Relaxed structures: amorphous SiO2/HfO2 with an oxide layer of 75% V and 25% Ga

Each slab has the added oxide between SiO2 below and HfO2 above. Learned potentials melted, quenched and relaxed it. DFT then relaxed only its middle, for up to 12 steps.

A slab (Ga2Hf24O114Si24V6), relaxed in r2SCAN:
170
Lattice="10.5 0 0 0 10.5 0 0 0 30" pbc="T T F"
O 3.696 0.195 5.497
O 1.957 2.213 5.535
O 0.95 10.071 5.584
O 6.264 9.827 5.697
O 7.103 7.134 5.871
O 8.821 9.131 5.88
Si 2.177 0.62 5.957
O 6.562 4.452 5.965
O 9.173 5.46 5.961
O 1.336 4.87 6.051
O 0.394 7.495 6.212
O 3.919 3.954 6.31
Si 7.304 8.705 6.325
Si 5.102 0.3 6.354
Si 2.313 3.588 6.401
Si 7.601 5.665 6.408
Si 10.387 9.056 6.368
O 5.554 1.892 6.473
Si 0.138 5.901 6.562
Si 5.445 3.518 6.768
O 2.238 0.575 7.566
O 4.855 10.169 7.838
O 2.057 3.175 7.949
O 6.982 8.707 7.939
O 10.259 9.547 7.911
O 7.612 5.646 8.03
O 0.058 5.784 8.176
O 5.776 3.847 8.357
Si 1.889 1.726 8.633
O 4.657 7.613 8.743
Si 5.565 8.991 8.704
O 2.137 7.002 8.941
O 0.335 1.472 9.03
Si 6.919 4.729 9.162
Si 10.296 10.442 9.239
Si 0.92 6.081 9.484
O 7.881 3.604 9.848
Si 3.443 7.389 9.803
O 2.81 1.641 9.931
O 1.237 9.942 9.933
O 5.984 9.739 10.076
O 6.148 5.661 10.213
O 1.549 4.841 10.333
O 9.289 10.131 10.516
O 0.02 6.896 10.554
O 3.182 8.658 10.736
O 3.702 6.26 10.906
O 3.897 3.779 10.975
O 7.353 1.416 11.24
Si 3.577 2.232 11.2
Si 6.125 0.338 11.257
Si 2.859 4.962 11.317
Si 1.934 9.511 11.315
O 4.875 1.326 11.376
Si 7.753 2.98 11.352
O 8.319 5.712 11.403
Si 6.74 5.517 11.707
Si 9.554 6.626 11.811
O 6.639 3.932 12.115
Si 9.564 9.52 12.076
O 9.146 3.177 12.186
O 8.877 8.034 12.219
O 0.634 9.117 12.203
O 6.234 9.861 12.541
O 2.801 10.277 12.455
O 2.691 2.248 12.566
O 6.214 6.643 12.69
O 2.425 5.026 12.866
O 10.264 5.643 12.939
O 9.06 10.383 13.331
Si 9.632 4.173 13.373
V 6.176 8.315 13.379
Si 2.815 0.954 13.531
O 1.931 7.472 13.981
O 0.258 3.397 14.242
O 4.704 8.186 14.155
O 4.222 1.043 14.34
O 8.376 4.542 14.339
V 2.014 5.948 14.353
O 7.308 8.473 14.535
O 1.584 0.876 14.575
O 6.06 3.288 14.779
Ga 8.401 10.159 15.059
O 6.815 0.71 15.338
V 5.498 1.722 15.335
V 0.495 2.024 15.347
O 3.421 5.787 15.301
V 7.121 4.48 15.564
Ga 4.697 7.044 15.642
O 9.562 1.281 15.673
O 0.767 5.714 15.738
O 6.132 5.808 15.701
O 8.7 6.063 16.545
O 8.612 9.281 16.625
O 1.221 2.633 16.718
O 4.899 2.118 16.837
O 4.747 8.205 16.927
O 7.54 3.77 17.035
V 10.188 5.766 17.059
O 10.151 4.349 18.134
O 10.467 6.913 18.41
Hf 8.216 8.759 18.417
O 6.474 9.797 18.499
O 3.095 4.197 18.566
O 3.023 1.712 18.682
O 10.084 1.833 18.709
O 6.76 7.236 18.652
O 3.054 9.532 18.694
O 10.253 9.451 18.733
O 6.647 2.08 18.803
Hf 4.695 2.891 18.768
Hf 1.408 2.99 18.836
Hf 8.438 2.985 18.831
O 3.042 7.01 18.752
Hf 4.86 8.424 18.828
Hf 1.444 8.421 19.128
O 5.228 4.646 19.747
O 8.315 4.638 19.95
Hf 3.217 5.621 20.059
Hf 3.114 0.411 20.226
Hf 10.122 0.416 20.197
Hf 6.588 0.521 20.157
O 1.273 4.573 20.213
Hf 10.127 5.783 20.198
Hf 6.715 5.992 20.18
O 8.309 9.916 20.196
O 4.885 9.876 20.433
O 1.358 1.863 20.606
O 4.784 1.925 20.587
O 8.415 1.911 20.645
O 4.902 7.069 20.595
O 8.519 7.094 20.626
O 1.39 9.81 20.603
O 1.27 7.095 20.668
O 3.127 0.707 22.289
O 6.632 0.708 22.29
O 10.13 0.707 22.291
O 3.135 5.958 22.29
O 6.636 5.958 22.286
O 10.132 5.957 22.288
O 3.135 3.235 22.489
O 6.637 3.236 22.486
O 10.135 3.235 22.488
O 3.134 8.486 22.484
O 6.633 8.485 22.481
O 10.135 8.485 22.484
Hf 1.384 2.123 22.775
Hf 4.887 2.125 22.774
Hf 8.385 2.123 22.776
Hf 1.385 7.374 22.771
Hf 4.883 7.374 22.769
Hf 8.384 7.373 22.769
Hf 3.136 4.709 23.876
Hf 6.637 4.713 23.874
Hf 10.135 4.709 23.876
Hf 3.133 9.961 23.874
Hf 6.633 9.958 23.873
Hf 10.132 9.96 23.874
O 1.381 0.755 24.248
O 4.881 0.756 24.246
O 1.385 6.005 24.244
O 4.887 6.006 24.243
O 8.384 6.009 24.247
O 8.382 0.756 24.25
O 1.384 3.563 24.303
O 4.888 3.566 24.3
O 8.385 3.566 24.3
O 1.383 8.814 24.296
O 4.884 8.814 24.297
O 8.381 8.815 24.293

A slab (Ga2Hf24O114Si24V6), relaxed in r2SCAN:
170
Lattice="10.5 0 0 0 10.5 0 0 0 30" pbc="T T F"
O 8.274 3.358 5.349
O 6.327 1.685 5.431
O 5.627 4.313 5.665
O 10.084 5.055 5.758
O 4.597 10.316 5.791
O 1.891 0.118 5.889
Si 6.782 3.162 5.921
O 0.167 2.249 6.064
Si 9.652 3.538 6.205
O 1.067 7.062 6.211
O 9.02 7.674 6.231
O 9.786 10.264 6.19
O 7.184 9.766 6.293
Si 5.993 0.391 6.359
O 3.271 8.268 6.431
O 3.303 5.57 6.506
Si 3.222 9.884 6.511
Si 0.534 0.724 6.593
Si 10.114 6.482 6.569
Si 8.67 9.215 6.721
Si 4.653 4.762 6.93
Si 2.508 6.942 6.923
O 6.888 3.154 7.549
O 4.352 3.371 7.767
O 9.363 3.619 7.788
O 5.704 0.952 7.882
O 5.41 5.811 7.896
O 3.261 10.345 8.063
O 0.81 0.624 8.223
O 9.987 6.098 8.161
O 8.748 9.251 8.343
Si 5.638 2.513 8.355
O 2.224 7.022 8.515
Si 9.175 4.836 8.827
O 6.569 7.898 8.841
Si 2.168 0.381 9.112
O 7.698 5.417 9.091
Si 6.348 6.304 9.096
Si 7.865 8.724 9.585
O 2.383 1.93 9.733
O 5.783 2.675 9.904
O 2.706 4.75 9.905
Si 2.176 6.301 9.946
O 9.596 4.159 10.216
O 0.61 6.326 10.301
O 1.972 9.832 10.314
O 7.429 10.06 10.437
O 5.612 5.964 10.529
O 8.763 7.737 10.579
Si 2.454 3.289 10.665
O 2.822 7.372 10.995
Si 10.105 7.097 11.301
Si 5.306 2.596 11.432
Si 2.043 8.727 11.513
O 3.747 2.947 11.594
O 1.189 3.65 11.631
Si 10.164 4.258 11.718
Si 6.958 0.141 11.889
O 5.62 1.066 11.867
O 0.495 8.306 11.922
Si 5.631 5.359 12.043
O 6.167 3.805 12.115
O 9.817 5.794 12.27
O 6.609 9.204 12.602
O 8.001 1.058 12.713
O 9.4 3.245 12.688
O 2.805 9.37 12.752
O 4.264 5.405 12.858
O 6.665 6.373 12.852
Si 8.589 2.269 13.659
V 6.415 7.872 13.681
Ga 3.707 4.683 14.425
Ga 3.349 9.147 14.422
O 4.92 8.065 14.476
O 9.647 1.415 14.625
O 3.031 2.995 14.57
O 2.224 5.788 14.57
O 7.739 3.159 14.689
O 5.576 2.138 14.82
O 7.54 7.864 14.916
O 3.845 0.33 15.049
O 6.616 10.187 15.023
Si 3.125 1.751 15.55
O 2.265 8.336 15.618
V 5.666 0.809 15.814
O 4.925 4.936 15.874
V 1.788 6.708 15.902
O 1.634 1.267 15.982
V 0.022 1.917 16.027
O 0.069 3.578 16.11
O 0.102 6.535 16.119
Hf 6.435 3.563 16.214
V 6.699 8.769 16.408
O 7.714 4.888 16.791
O 4.083 2.024 16.857
O 6.809 1.619 17.017
O 5.424 9.804 17.144
Hf 9.573 5.146 17.151
O 2.647 5.97 17.195
O 6.297 7.3 17.216
O 8.001 9.334 17.233
O 9.848 1.384 17.482
Hf 4.652 5.991 17.839
O 5.365 3.97 18.403
O 3.931 7.863 18.403
O 1.274 8.478 18.538
O 9.259 6.432 18.636
Hf 7.513 0.429 18.772
O 9.807 4 18.787
Hf 4.046 2.135 18.912
O 2.122 2.933 19.039
O 3.285 0.369 19.063
Hf 7.675 7.521 19.208
Hf 4.65 9.522 19.343
O 5.734 1.066 19.402
Hf 10.456 2.157 19.425
O 6.039 6.259 19.439
O 9.095 9.211 19.411
O 6.648 9.221 19.624
V 0.283 9.306 19.649
O 3.557 5.641 19.705
O 8.659 1.502 19.846
O 0.774 0.398 19.885
Hf 2.444 7.396 19.881
O 1.01 5.847 20.323
Hf 5.918 4.561 20.43
Hf 2.287 4.274 20.517
Hf 9.464 5.198 20.515
O 7.717 3.938 20.745
O 4.212 3.314 20.822
O 8.124 6.689 20.881
O 3.85 8.467 20.864
O 0.44 3.379 20.999
O 0.849 8.377 20.967
O 2.413 4.629 22.616
O 5.915 4.633 22.617
O 9.406 4.633 22.618
O 2.413 9.877 22.611
O 5.914 9.881 22.613
O 9.405 9.882 22.612
O 2.416 2.102 22.806
O 5.918 2.104 22.812
O 9.416 2.106 22.81
O 2.416 7.351 22.808
O 5.916 7.354 22.813
O 9.414 7.354 22.81
Hf 0.666 3.217 23.098
Hf 4.166 3.218 23.098
Hf 7.666 3.222 23.101
Hf 0.666 8.466 23.094
Hf 4.167 8.467 23.095
Hf 7.665 8.471 23.098
Hf 2.416 0.63 24.194
Hf 5.917 0.631 24.198
Hf 9.415 0.632 24.196
Hf 2.416 5.881 24.198
Hf 5.917 5.882 24.202
Hf 9.414 5.883 24.201
O 0.667 1.778 24.623
O 4.165 1.777 24.624
O 7.667 1.779 24.624
O 0.664 4.587 24.569
O 4.166 4.587 24.571
O 7.663 4.589 24.579
O 0.666 7.029 24.624
O 4.165 7.029 24.625
O 7.667 7.03 24.627
O 0.663 9.836 24.564
O 4.165 9.836 24.566
O 7.664 9.838 24.574

A slab (Ga2Hf24O114Si24V6), relaxed in r2SCAN:
170
Lattice="10.5 0 0 0 10.5 0 0 0 30" pbc="T T F"
O 10.432 10.447 5.233
O 2.629 0.649 5.334
O 0.204 5.222 5.331
O 7.85 9.579 5.357
O 0.784 2.546 5.512
O 2.8 4.302 5.451
O 8.093 5.905 5.522
O 5.471 4.987 5.563
O 6.049 7.687 5.716
O 9.876 7.841 5.685
O 5.212 10.276 5.73
Si 1.084 0.961 5.815
Si 1.238 4.073 5.912
Si 9.383 9.387 5.926
O 4.524 2.376 6.047
Si 6.55 6.152 6.029
Si 9.622 6.257 6.032
Si 4.257 4.004 6.146
Si 6.425 9.243 6.114
Si 4.026 0.804 6.203
O 1.032 0.646 7.403
O 1.184 4.244 7.524
O 9.28 9.691 7.532
O 6.723 6.075 7.624
O 3.598 0.367 7.736
O 4.113 4.438 7.704
O 9.85 6.064 7.651
O 6.734 9.429 7.716
Si 2.177 0.593 8.525
Si 0.467 5.274 8.544
Si 8.024 10.09 8.48
O 7.815 1.216 8.57
O 5.628 2.714 8.85
Si 4.675 3.986 9.141
O 1.593 6.093 9.325
Si 6.631 6.197 9.26
O 2.082 1.948 9.376
O 10.112 4.293 9.49
Si 6.886 2.042 9.602
O 2.048 9.912 9.666
O 5.568 5.126 9.798
O 5.999 7.578 9.859
O 8.223 9.556 9.948
O 8.022 5.78 10.024
O 7.814 3.155 10.341
O 3.568 3.761 10.295
Si 8.822 4.417 10.445
O 6.184 0.986 10.571
Si 2.701 2.483 10.768
Si 1.962 6.633 10.811
O 3.491 7.167 10.82
O 0.993 7.896 11.029
Si 4.952 7.844 11.089
Si 1.343 9.466 11.071
O 10.441 10.244 11.162
O 3.671 1.36 11.424
O 4.859 9.434 11.369
Si 8.895 9.87 11.369
Si 5.068 0.533 11.645
O 1.482 2.948 11.737
O 9.578 4.404 11.896
O 1.546 5.53 11.932
O 8.55 8.384 12.014
O 8.302 0.486 12.329
Si 0.653 4.226 12.328
O 5.501 7.078 12.413
O 2.146 9.687 12.465
O 5.708 0.949 13.062
V 8.484 8.08 13.69
Si 6.008 6.498 13.804
O 7.65 6.508 13.819
O 0.523 4.008 13.95
Si 2.56 9.37 14.003
Hf 7.391 0.896 14.051
O 10.025 8.495 14.11
O 4.144 9.469 14.174
O 5.418 5.079 14.337
O 7.425 9.268 14.336
O 9.32 1.825 14.619
O 1.98 8.06 14.732
O 1.869 0.082 14.969
O 5.512 7.325 15.121
O 6.769 2.651 15.155
V 10.325 3.01 15.23
O 3.933 1.65 15.568
O 6.264 0.397 15.748
Hf 5.261 9.213 15.806
O 9.597 6.59 15.851
Hf 0.391 8.015 15.991
O 1.257 2.323 16.087
V 5.109 5.493 16.106
V 2.462 1.049 16.276
V 5.629 2.157 16.268
O 9.424 3.915 16.289
O 5.006 3.787 16.578
O 3.619 6.07 16.645
O 9.625 9.38 16.588
O 3.65 9.861 16.817
O 6.441 5.953 17.061
Hf 8.603 5.752 17.326
O 6.431 8.846 17.616
O 1.539 0.368 17.86
O 6.235 1.764 17.903
O 3.454 1.978 17.903
O 1.378 7.86 17.921
Hf 8.389 9.506 18.065
O 9.033 0.932 18.276
O 10.304 5.643 18.333
O 7.739 4.198 18.438
O 2.035 4.326 18.357
Ga 2.966 6.029 18.475
O 8.64 7.496 18.494
Hf 2.848 9.27 18.562
Ga 8.346 2.518 18.828
O 4.006 7.545 18.862
V 3.235 3.146 19.023
O 4.331 4.767 19.016
Hf 0.346 0.725 19.515
Hf 5.832 8.074 19.475
O 4.553 9.912 19.528
O 10.02 2.7 19.644
Hf 10.448 7.435 19.647
O 9.838 9.447 19.601
Hf 5.722 1.017 19.823
Hf 6.123 4.323 19.791
Hf 0.412 4.467 19.803
O 7.098 9.825 20.032
O 1.961 2.495 20.075
O 1.794 6.218 20.052
O 6.67 6.265 20.123
O 4.594 2.679 20.159
O 1.817 9.798 20.182
O 7.168 2.468 20.256
O 9.691 5.971 20.742
O 5.753 8.15 21.561
O 0.552 0.89 21.738
O 0.806 4.289 21.817
O 5.906 4.535 21.787
O 0.629 7.937 21.79
O 5.966 0.961 21.915
O 3.231 4.465 21.917
O 3.154 7.927 21.858
O 3.171 0.809 22.003
Hf 2.331 2.673 22.145
O 8.426 4.166 22.207
Hf 2.124 6.128 22.163
Hf 2.042 9.623 22.227
Hf 7.157 9.622 22.151
Hf 7.367 5.992 22.334
O 8.402 8.018 22.378
O 8.477 0.533 22.803
Hf 7.278 2.471 23.293
Hf 4.641 7.9 23.272
Hf 10.005 4.351 23.391
Hf 4.76 4.601 23.426
Hf 10.063 7.693 23.429
Hf 4.693 0.714 23.525
Hf 10.238 1.014 23.524
O 3.917 2.678 23.595
O 1.001 2.677 23.67
O 0.811 6.103 23.733
O 5.989 6.43 23.708
O 5.936 9.437 23.721
O 3.497 6.218 23.761
O 3.386 9.56 23.834
O 8.871 6.043 23.852
O 0.409 9.588 23.877
O 9.088 2.623 24.233
O 6.449 3.956 24.212
O 6.218 1.404 24.532

A slab (Ga2Hf24O114Si24V6), relaxed in r2SCAN:
170
Lattice="10.5 0 0 0 10.5 0 0 0 30" pbc="T T F"
O 8.019 7.15 5.408
O 6.321 9.27 5.513
O 5.318 6.712 5.66
O 4.869 4.063 5.801
O 8.17 0.663 5.863
O 5.598 1.404 6.035
Si 6.573 7.713 5.986
O 0.346 6.641 6.055
O 3.066 2.214 6.213
Si 6.651 0.181 6.3
O 2.818 5.676 6.307
Si 4.449 5.534 6.401
Si 9.285 6.987 6.447
O 0.367 1.914 6.451
Si 4.62 2.615 6.533
O 8.524 3.012 6.632
Si 9.27 1.555 6.729
O 1.88 10.378 6.779
Si 1.857 1.486 7.01
Si 1.638 6.504 7.057
O 9.398 8.479 7.099
O 8.886 5.684 7.329
O 2.342 7.92 7.377
O 6.735 7.722 7.606
Si 8.494 4.187 7.745
O 6.513 10.289 7.898
O 4.791 5.529 7.996
Si 1.972 9.331 8.012
O 9.37 0.597 8.052
O 4.869 2.918 8.135
O 7.057 4.287 8.445
Si 9.541 9.507 8.355
O 1.124 5.967 8.524
O 2.27 1.735 8.598
Si 6.81 8.898 8.716
O 9.59 3.572 8.773
Si 5.484 4.293 8.79
O 0.569 9.319 8.848
O 3.149 9.835 9.004
O 8.33 9.035 9.341
Si 2.902 0.802 9.742
O 5.75 8.804 9.878
Si 1.544 5.341 10.009
O 2.719 4.212 10.061
O 3.997 1.767 10.439
Si 9.453 3.807 10.435
O 5.225 4.135 10.357
O 0.324 4.581 10.761
O 1.834 0.507 10.892
Si 3.871 3.356 10.866
O 1.916 6.641 10.889
O 8.291 4.825 10.968
O 6.377 6.632 11.126
O 9.226 2.379 11.226
Si 5.61 8.039 11.273
O 4.045 8.003 11.531
Si 7.252 5.556 11.979
Si 2.611 7.502 12.056
O 10.144 10.487 12.089
Si 1.255 10.335 12.204
Si 9.203 1.267 12.416
O 1.697 8.808 12.395
O 6.305 8.912 12.437
O 3.756 3.405 12.462
O 7.757 0.595 12.776
O 6.378 4.564 12.809
O 7.951 6.448 13.194
O 2.893 6.657 13.379
O 1.752 0.802 13.451
Si 7.072 9.812 13.493
Ga 5.074 3.739 13.651
O 9.792 1.956 13.784
O 6.37 2.471 14.285
O 8.121 8.894 14.362
V 0.841 1.754 14.605
O 5.946 10.331 14.629
V 7.523 7.238 14.695
O 1.445 3.246 15.042
O 5.897 7.6 15.134
O 4.329 4.435 15.169
Hf 2.92 6.034 15.225
V 6.613 1.33 15.451
O 1.032 5.916 15.526
O 3.272 10.181 15.798
O 8.265 0.748 15.872
O 8.207 6.433 15.949
O 0.869 0.87 16.032
O 9.445 4.089 16.166
O 3.41 7.558 16.441
Hf 4.917 9.016 16.442
Ga 0.936 4.423 16.544
O 5.669 1.807 16.694
O 6.63 4.258 16.663
O 3.117 2.182 16.855
V 2.614 0.641 17.053
V 8.199 4.662 17.106
O 2.845 4.96 17.137
Si 8.328 10.09 17.086
Hf 4.594 3.753 17.184
O 9.368 8.854 17.24
O 6.754 9.649 17.158
O 5.16 7.723 18.123
O 4.08 10.45 18.052
O 0.789 3.64 18.208
O 8.71 0.606 18.373
O 8.423 5.929 18.448
O 1.287 0.738 18.487
O 8.436 3.423 18.451
Hf 3.126 6.796 18.454
O 4.75 5.239 18.57
O 1.054 6.372 18.553
Hf 9.842 7.488 18.777
Hf 10.092 2.211 18.886
O 4.748 2.626 19.022
O 2.446 8.59 19.238
O 7.902 8.444 19.398
V 6.243 7.886 19.488
Hf 4.815 0.756 19.773
O 10.206 9.02 20.032
Hf 1.216 4.829 20.115
Hf 1.493 10.034 20.099
Hf 8.281 4.714 20.195
O 5.531 9.163 20.197
Hf 8.4 10.258 20.231
Hf 4.592 4.33 20.321
O 2.698 3.616 20.407
O 10.032 3.606 20.423
O 3.07 6.136 20.434
O 6.717 0.929 20.541
O 3.053 0.807 20.645
O 10.013 1.018 20.581
O 6.566 3.918 20.567
O 9.891 6.272 20.577
O 6.414 6.552 20.56
O 1.275 5.126 22.267
O 4.77 5.128 22.27
O 8.28 5.13 22.269
O 1.27 10.377 22.262
O 4.78 10.379 22.263
O 8.274 10.38 22.262
O 1.279 2.406 22.45
O 4.773 2.406 22.455
O 8.276 2.406 22.456
O 1.276 7.652 22.46
O 4.775 7.654 22.457
O 8.273 7.655 22.458
Hf 3.025 1.288 22.741
Hf 6.524 1.289 22.744
Hf 10.026 1.287 22.742
Hf 6.524 6.538 22.749
Hf 3.025 6.535 22.752
Hf 10.024 6.536 22.752
Hf 1.277 3.87 23.848
Hf 8.278 3.871 23.849
Hf 1.275 9.121 23.847
Hf 4.776 9.123 23.846
Hf 8.275 9.126 23.847
Hf 4.774 3.871 23.851
O 3.02 5.162 24.226
O 6.525 5.165 24.22
O 10.029 5.164 24.227
O 3.022 10.412 24.209
O 6.527 10.418 24.218
O 10.024 10.416 24.217
O 3.025 2.718 24.276
O 6.524 2.724 24.271
O 10.028 2.721 24.269
O 3.027 7.972 24.278
O 6.523 7.975 24.276
O 10.023 7.974 24.275

A slab (Ga2Hf24O114Si24V6), relaxed in r2SCAN:
170
Lattice="10.5 0 0 0 10.5 0 0 0 30" pbc="T T F"
O 5.676 0.878 5.371
O 5.989 3.707 5.503
O 4.788 8.552 5.586
O 7.83 5.786 5.778
O 5.156 6.067 6.133
O -0.001 6.681 6.225
Si 5.198 10.013 6.19
Si 5.959 2.256 6.253
Si 6.423 5.077 6.279
O 2.629 6.923 6.265
Si 4.192 7.309 6.492
O 2.158 2.069 6.647
O 1.403 4.589 6.642
Si 8.938 6.659 6.633
O 8.448 8.192 6.626
O 8.978 0.225 6.861
O 7.445 2.252 6.876
O 3.774 10.405 6.859
Si 1.363 6.176 6.965
O 10.113 2.678 7.169
O 6.44 9.789 7.211
Si 1.163 3.161 7.329
Si 3.377 1.341 7.443
O 4.737 2.256 7.353
Si 8.029 9.513 7.419
Si 8.837 1.728 7.473
O 6.666 4.734 7.873
O 8.926 6.031 8.143
O 4.245 7.67 8.09
O 1.363 6.406 8.593
O 6.693 7.176 8.714
Si 7.486 5.762 8.827
O 2.813 1.052 8.94
O 1.645 3.34 8.884
O 8.263 9.516 9.029
O 8.643 1.626 9.081
Si 5.213 7.354 9.331
Si 2.538 2.411 9.853
O 4.912 5.849 9.932
Si 8.113 0.357 9.977
Si 1.729 6.758 10.122
O 3.848 3.307 10.201
O 2.445 8.238 10.304
O 7.755 5.379 10.386
O 5.062 8.523 10.367
O 6.605 0.592 10.567
Si 3.997 4.825 10.82
O 2.554 5.541 10.776
O 0.39 6.732 11.009
O 9.145 0.228 11.207
O 1.673 2.086 11.179
Si 3.681 8.853 11.178
O 4.004 10.457 11.413
Si 5.593 0.274 11.825
Si 7.651 5.907 11.909
O 6.379 6.788 12.24
O 9.927 3.176 12.292
O 4.482 4.63 12.319
O 0.075 8.841 12.4
Si 0.809 2.317 12.501
O 8.936 6.637 12.547
Si 10.441 7.232 12.462
O 3.708 8.043 12.57
Si 9.803 10.234 12.577
O 6.144 9.517 12.653
O 5.558 1.528 12.869
O 7.38 4.571 12.879
O 0.36 0.869 13.084
V 8.694 3.47 13.521
Hf 5.432 7.921 13.539
O 1.636 3.191 13.607
O 8.642 9.982 13.664
Ga 5.484 4.64 13.764
O 0.819 6.745 13.764
O 7.898 1.998 13.916
Si 6.278 1.799 14.31
O 5.842 3.255 14.834
O 9.325 4.092 14.831
O 5.234 6.138 14.812
O 4.305 9.331 14.791
Si 8.42 9.053 14.946
O 2.891 1.322 14.999
O 9.589 7.997 15.071
O 6.902 8.473 15.098
V 2.331 3.019 15.204
O 1.499 9.201 15.339
O 6.077 0.685 15.433
V 0.916 7.525 15.397
O 3.424 4.237 15.499
V 3.006 10.15 15.486
O 2.434 6.778 15.833
O 8.454 10.104 16.227
O 1.191 3.11 16.402
Hf 4.117 6.057 16.571
Hf 5.718 9.55 16.556
O 8.049 2.145 16.873
O 4.809 7.789 16.925
O 0.324 7.207 17.031
O 3.643 10.245 16.993
O 0.058 1.167 17.127
O 4.314 2.296 17.224
V 9.011 0.735 17.384
O 6.926 5.27 18.034
O 6.967 8.681 18.027
Hf 7.82 3.41 18.351
Ga 7.458 6.993 18.413
O 5.753 0.216 18.474
Hf 0.717 2.786 18.485
O 9.71 4.165 18.522
V 4.85 1.78 18.618
O 2.301 3.819 18.595
O 9.563 9.738 18.551
O 4.127 5.706 18.721
O 2.076 9.097 18.66
Hf 0.393 8.109 18.768
O 8.727 1.661 19.171
O 5.99 3.055 19.189
O 9.072 6.973 19.265
O 3.543 1.427 19.651
O 0.847 1.227 19.807
O 1.018 6.483 19.871
Hf 6.074 9.14 19.888
Hf 2.558 5.106 20.005
Hf 5.796 5.125 20.006
O 6.26 7.099 19.952
Hf 2.436 10.303 20.138
Hf 9.725 5.338 20.238
Hf 9.562 0.197 20.292
O 7.821 4.405 20.475
O 0.747 4.02 20.663
O 0.592 9.303 20.726
O 4.205 9.293 20.652
O 7.813 9.555 20.71
O 4.204 4.225 20.789
O 2.486 0.075 22.335
O 5.986 0.079 22.336
O 9.479 0.08 22.336
O 2.487 5.325 22.334
O 5.985 5.328 22.334
O 9.478 5.329 22.335
O 2.491 2.799 22.526
O 5.991 2.802 22.532
O 9.49 2.803 22.532
O 2.491 8.05 22.527
O 5.992 8.052 22.532
O 9.489 8.054 22.532
Hf 0.741 3.916 22.818
Hf 4.24 3.917 22.819
Hf 7.739 3.919 22.821
Hf 0.741 9.166 22.819
Hf 4.242 9.166 22.82
Hf 7.739 9.169 22.823
Hf 2.491 1.33 23.919
Hf 5.99 1.331 23.921
Hf 9.489 1.333 23.921
Hf 2.491 6.579 23.917
Hf 5.991 6.579 23.92
Hf 9.489 6.582 23.92
O 0.737 0.037 24.288
O 4.241 0.036 24.291
O 7.736 0.04 24.296
O 0.743 2.478 24.345
O 4.239 2.478 24.346
O 7.742 2.481 24.347
O 0.737 5.287 24.287
O 4.24 5.285 24.29
O 7.735 5.289 24.293
O 0.743 7.727 24.344
O 4.24 7.727 24.346
O 7.742 7.73 24.348
